Relaxed structures: Cmcm BaPd(111) on Imma BaAg2(011)

3 cells of BaPd(111) on 4 of BaAg2(011), with [3-1-2] along [100]; the film is strained by −0.4% and −1.6% in the plane and +1.3% along its normal. The learned potential PET-MAD placed the film on the substrate, for up to three pairs of terminations. DFT then relaxed up to 6 Å on each side of the interface, with the rest of the substrate held and the rest of the film rigid, and the same atoms of each slab alone.

The interface (32 Ag, 40 Ba and 24 Pd atoms), relaxed in r2SCAN+rVV10:
96
Lattice="9.8991 0 0 -4.9495 11.5626 0 0 0 35.84" pbc="T T F"
Ba 0.002 2.184 6.962
Ba 4.951 2.184 6.962
Ba -2.473 7.965 6.962
Ba 2.477 7.965 6.962
Ag 0.004 5.672 7.398
Ag 4.953 5.672 7.398
Ag -2.471 11.453 7.398
Ag 2.479 11.453 7.398
Ag 2.479 4.563 8.014
Ag 7.429 4.563 8.014
Ag 0.004 10.345 8.014
Ag 4.954 10.345 8.014
Ag 2.478 2.035 9.322
Ag 7.428 2.035 9.322
Ag 0.003 7.817 9.322
Ag 4.953 7.817 9.322
Ag 0.003 0.983 10.301
Ag 4.952 0.983 10.301
Ag -2.472 6.764 10.301
Ag 2.478 6.764 10.301
Ba -0.002 4.423 10.42
Ba 4.947 4.423 10.42
Ba -2.477 10.204 10.42
Ba 2.472 10.204 10.42
Ag 4.976 10.948 12.637
Ag 2.45 5.213 12.678
Ag 7.437 5.258 12.737
Ag -0.01 11.079 12.717
Ba -0.022 7.659 12.845
Ba 2.402 1.803 13.076
Ba 7.527 1.849 13.076
Ba 4.959 7.57 13.058
Ag 4.974 4.216 13.697
Ag 2.475 9.987 13.722
Ag -2.464 9.944 13.818
Ag -0.026 4.497 13.991
Ag 4.874 2.119 15.51
Ag 0.022 2.462 15.938
Ba 4.893 10.645 15.934
Ba 2.62 4.729 16.009
Ag 0.017 6.893 15.988
Ag -2.457 8.161 16.015
Ba 0.084 10.415 15.989
Ba 7.233 4.676 16.264
Ag 7.396 1.207 16.516
Ag 4.93 7.215 16.613
Ag 2.446 1.207 16.806
Ag 2.332 8.101 17.087
Pd 2.267 10.659 18.387
Pd -2.875 6.955 18.514
Pd 2.111 3.17 18.724
Ba 5.09 1.788 18.929
Ba 0.142 5.688 19.045
Ba 5.12 9.354 19.248
Ba -0.688 1.778 19.38
Pd 2.22 0.384 19.501
Ba -0.791 9.415 19.522
Ba 4.148 5.647 19.635
Pd 7.133 4.38 19.671
Pd 2.169 8.219 19.821
Pd 4.113 0.335 21.656
Pd -0.786 4.191 21.73
Pd 4.162 8.061 21.849
Ba 2.132 10.611 21.945
Ba 2.161 2.841 21.956
Ba -2.757 6.696 21.995
Ba 6.254 2.923 22.667
Ba 1.281 6.765 22.747
Ba -3.65 10.654 22.738
Pd 9.178 1.573 22.771
Pd 4.241 5.423 22.849
Pd -0.721 9.287 22.779
Pd 1.297 1.493 24.867
Pd 6.247 5.348 24.867
Pd 1.297 9.202 24.867
Ba 4.258 0.181 25.099
Ba -0.691 4.036 25.099
Ba 4.258 7.89 25.099
Ba 8.304 0.229 25.688
Ba 3.355 4.083 25.688
Ba -1.595 7.937 25.688
Pd 6.287 2.759 26.018
Pd 1.337 6.613 26.018
Pd -3.612 10.467 26.018
Pd 8.374 2.644 27.931
Pd 3.424 6.499 27.931
Pd -1.526 10.353 27.931
Ba 1.428 1.296 28.192
Ba 6.378 5.151 28.192
Ba 1.428 9.005 28.192
Pd 3.458 3.765 28.7
Pd -1.491 7.619 28.7
Pd 3.458 11.473 28.7
Ba 5.515 1.32 28.916
Ba 0.565 5.175 28.916
Ba 5.515 9.029 28.916

The strained slab of Cmcm BaPd(111) alone (24 Ba and 24 Pd atoms), relaxed in r2SCAN+rVV10:
48
Lattice="9.8991 0 0 -4.9495 11.5626 0 0 0 24" pbc="T T F"
Ba 4.981 1.776 6.917
Ba 0.033 5.63 6.917
Ba 4.983 9.485 6.918
Pd 2.081 3.151 7.156
Pd -2.867 7.004 7.154
Pd 2.08 10.861 7.155
Ba 9.072 1.798 7.675
Ba 4.124 5.653 7.676
Ba -0.825 9.507 7.675
Pd 2.112 0.461 7.957
Pd 7.061 4.315 7.956
Pd 2.115 8.171 7.956
Pd 4.2 0.384 9.847
Pd -0.749 4.239 9.846
Pd 4.202 8.093 9.847
Ba 2.189 2.89 10.165
Ba -2.76 6.744 10.164
Ba 2.189 10.599 10.165
Ba 6.235 2.921 10.758
Ba 1.286 6.775 10.758
Ba -3.664 10.629 10.759
Pd 9.194 1.63 10.971
Pd 4.246 5.484 10.972
Pd -0.704 9.337 10.972
Pd 1.269 1.469 13.001
Pd 6.219 5.324 13.001
Pd 1.269 9.178 13.001
Ba 4.23 0.158 13.233
Ba -0.72 4.012 13.233
Ba 4.23 7.866 13.233
Ba 8.276 0.205 13.822
Ba 3.326 4.059 13.822
Ba -1.623 7.913 13.822
Pd 6.259 2.735 14.151
Pd 1.309 6.589 14.151
Pd -3.64 10.443 14.151
Pd 8.345 2.62 16.065
Pd 3.396 6.475 16.065
Pd -1.554 10.329 16.065
Ba 1.4 1.272 16.326
Ba 6.35 5.127 16.326
Ba 1.4 8.981 16.326
Pd 3.43 3.741 16.834
Pd -1.52 7.595 16.834
Pd 3.43 11.449 16.834
Ba 5.486 1.296 17.049
Ba 0.537 5.151 17.049
Ba 5.486 9.005 17.049
